Relaxed structures from a DFT study of the aqueous oxidation of the Si-Si bond of Si(OH)3-SiH3 (a cluster model of silicon) by H2O2 with NH3; 3 further explicit waters, its parts already together, multistep oxidation

They can include metastable forms and fragments. Learned potentials proposed many of the starting structures.

The reactants' complex (17 H, 1 N, 8 O and 2 Si atoms, singlet), relaxed in B3LYP-D4 in a continuum of water:
28
pbc="F F F"
O -0.507 -0.169 -1.78
Si -1.402 0.557 -0.55
O -0.938 2.145 -0.565
O -1.144 -0.217 0.829
Si -3.665 0.555 -1.179
O -0.303 -2.593 0.584
O -0.487 -2.83 -0.827
N 2.28 -1.334 0.762
O 1.618 2.431 0.438
O 0.872 0.609 2.297
O 2.226 0.444 -1.45
H -0.463 -1.143 -1.675
H -0.028 2.353 -0.243
H -0.685 -1.625 0.707
H -4.154 -0.843 -1.35
H -3.905 1.264 -2.468
H -4.532 1.2 -0.152
H 3.146 -1.84 0.971
H -1.356 -3.269 -0.867
H 2.03 -0.689 1.534
H 2.38 -0.765 -0.111
H 1.485 -1.994 0.651
H 1.446 1.886 1.248
H 1.991 3.272 0.742
H 0.039 0.314 1.804
H 0.606 0.79 3.21
H 2.159 1.236 -0.873
H 1.292 0.253 -1.689

The products' complex (17 H, 1 N, 8 O and 2 Si atoms, singlet), relaxed in B3LYP-D4 in a continuum of water:
28
pbc="F F F"
O -0.215 -3.249 1.173
Si -0.019 -1.628 0.89
O 1.044 -1.194 2.069
O -1.359 -0.786 0.834
Si 1.321 -2.487 -1.771
O 0.799 -1.49 -0.564
O -1.015 2.391 -1.273
N -1.195 1.781 1.554
O -2.248 0.001 -1.509
O 1.495 1.281 -0.833
O 1.691 1.478 1.862
H -1.047 -3.647 0.881
H 1.339 -0.252 2.072
H -1.228 3.022 -1.975
H 2.366 -3.414 -1.272
H 0.191 -3.279 -2.316
H 1.888 -1.63 -2.838
H -1.906 2.114 2.211
H -1.516 1.557 -1.484
H -0.251 1.917 1.947
H -1.319 0.736 1.331
H -1.258 2.301 0.662
H -1.904 -0.36 -0.631
H -1.851 -0.563 -2.189
H 0.647 1.735 -1.05
H 1.272 0.328 -0.845
H 2.531 1.828 2.194
H 1.745 1.51 0.869

An intermediate (17 H, 1 N, 8 O and 2 Si atoms, singlet), relaxed in B3LYP-D4 in a continuum of water:
28
pbc="F F F"
O 1.96 -2.909 0.149
Si 1.048 -1.609 -0.566
O 0.742 -2.496 -1.968
O -0.259 -1.662 0.547
Si 2.836 -0.126 -0.075
O 0.352 -0.087 -1.345
O -0.786 -0.26 -2.259
N -0.269 2.46 -0.588
O -0.402 0.344 2.464
O -2.333 1.771 1.218
O -2.638 -0.57 -0.304
H 1.673 -3.796 -0.118
H 0.047 1.484 -0.845
H -0.233 -2.448 1.114
H 3.562 -0.505 1.173
H 2.472 1.312 0.083
H 3.85 -0.173 -1.171
H 0.13 -2.021 -2.557
H -1.558 -0.314 -1.631
H -1.09 2.388 0.05
H -0.527 2.979 -1.433
H 0.492 2.956 -0.111
H -0.303 -0.356 1.776
H 0.443 0.82 2.463
H -1.682 1.32 1.816
H -2.932 2.277 1.788
H -2.7 0.271 0.199
H -1.895 -1.05 0.13
